Relaxed surfaces of ThTaC2 (R-3m)

Miller indices refer to the conventional cell with roughly a = 3.4 Å, c = 17.6 Å. A slab's termination, or an adsorbate's site, needn't be the most stable one. Unless it was free, the lattice is the bulk crystal's, which may come from another functional.

A (10-14) slab (12 C, 6 Ta and 6 Th atoms), relaxed in r2SCAN:
24
Lattice="3.3712 0 0 0 7.0265 0 0 0 28.0611" pbc="T T F"
Th 1.686 2.139 7.817
C 0 4.174 7.983
C 0 0.214 8.065
Ta 1.686 5.733 8.234
C 1.686 5.828 10.252
Ta 0 0.373 10.421
C 1.686 1.886 10.369
Th 0 3.791 10.468
C 0 0.4 12.617
Th 1.686 5.44 12.844
Ta 1.686 1.923 12.862
C 0 3.457 13.01
C 1.686 1.952 15.051
Ta 0 3.486 15.199
Th 0 6.995 15.217
C 1.686 5.009 15.444
Th 1.686 1.618 17.593
Ta 1.686 5.036 17.64
C 0 3.524 17.692
C 0 6.608 17.809
Ta 0 6.703 19.827
C 1.686 5.195 19.996
C 1.686 1.235 20.078
Th 0 3.27 20.244

A (10-14) slab (8 C, 4 Ta and 4 Th atoms), relaxed in r2SCAN:
16
Lattice="3.3712 0 0 0 7.0265 0 0 0 23.2" pbc="T T F"
Th 1.686 2.138 7.863
C 0 4.177 7.956
C 0 0.216 8.064
Ta 1.686 5.731 8.207
C 1.686 5.814 10.214
Ta 0 0.34 10.414
C 1.686 1.851 10.443
Th 0 3.783 10.442
C 0 0.323 12.757
Ta 1.686 1.834 12.786
Th 1.686 5.418 12.758
C 0 3.387 12.986
Ta 0 3.469 14.993
C 1.686 1.959 15.136
C 1.686 5.023 15.244
Th 0 0.036 15.337

A (10-14) slab with CO added as an adsorbate (17 C, 1 O, 8 Ta and 8 Th atoms), relaxed in r2SCAN with the first 16 atoms held:
34
Lattice="6.7423 0 0 0 7.0265 0 0 0 23.2" pbc="T T F"
Th 1.686 2.138 6.613
Th 5.057 2.138 6.613
C 0 4.177 6.706
C 3.371 4.177 6.706
C 0 0.216 6.814
C 3.371 0.216 6.814
Ta 1.686 5.731 6.957
Ta 5.057 5.731 6.957
C 1.686 5.814 8.964
C 5.057 5.814 8.964
Ta 0 0.34 9.164
Ta 3.371 0.34 9.164
C 1.686 1.851 9.193
C 5.057 1.851 9.193
Th 0 3.783 9.192
Th 3.371 3.783 9.192
C 3.371 0.347 11.515
C 6.737 0.329 11.519
Ta 5.053 1.83 11.482
Th 1.682 5.432 11.544
Th 5.032 5.431 11.516
Ta 1.72 1.849 11.558
C 3.356 3.415 11.735
C 6.727 3.395 11.724
Ta 6.653 3.441 13.718
Ta 3.437 3.457 13.819
C 1.674 1.932 13.863
C 5.059 1.975 13.924
C 1.587 5.016 13.951
C 5.119 5.017 13.954
Th 0.001 0.085 14.136
Th 3.388 0.14 14.177
C 2.317 4.882 15.133
O 2.434 5.889 15.979

A (10-14) slab with CO added as an adsorbate (17 C, 1 O, 8 Ta and 8 Th atoms), relaxed in r2SCAN with the first 16 atoms held:
34
Lattice="6.7423 0 0 0 7.0265 0 0 0 23.2" pbc="T T F"
Th 1.686 2.138 6.613
Th 5.057 2.138 6.613
C 0 4.177 6.706
C 3.371 4.177 6.706
C 0 0.216 6.814
C 3.371 0.216 6.814
Ta 1.686 5.731 6.957
Ta 5.057 5.731 6.957
C 1.686 5.814 8.964
C 5.057 5.814 8.964
Ta 0 0.34 9.164
Ta 3.371 0.34 9.164
C 1.686 1.851 9.193
C 5.057 1.851 9.193
Th 0 3.783 9.192
Th 3.371 3.783 9.192
C 0.002 0.329 11.465
C 3.369 0.33 11.465
Ta 1.686 1.835 11.517
Ta 5.056 1.821 11.467
Th 1.686 5.432 11.537
Th 5.056 5.428 11.508
C 3.377 3.387 11.716
C 6.737 3.387 11.715
Ta 3.489 3.388 13.713
Ta 6.625 3.388 13.712
C 1.685 1.921 13.857
C 5.056 1.929 13.858
Th 3.38 0.099 14.032
Th 6.734 0.097 14.029
C 5.055 4.943 13.974
C 1.681 4.838 14.282
C 1.702 5.349 15.466
O 1.727 6.02 16.471
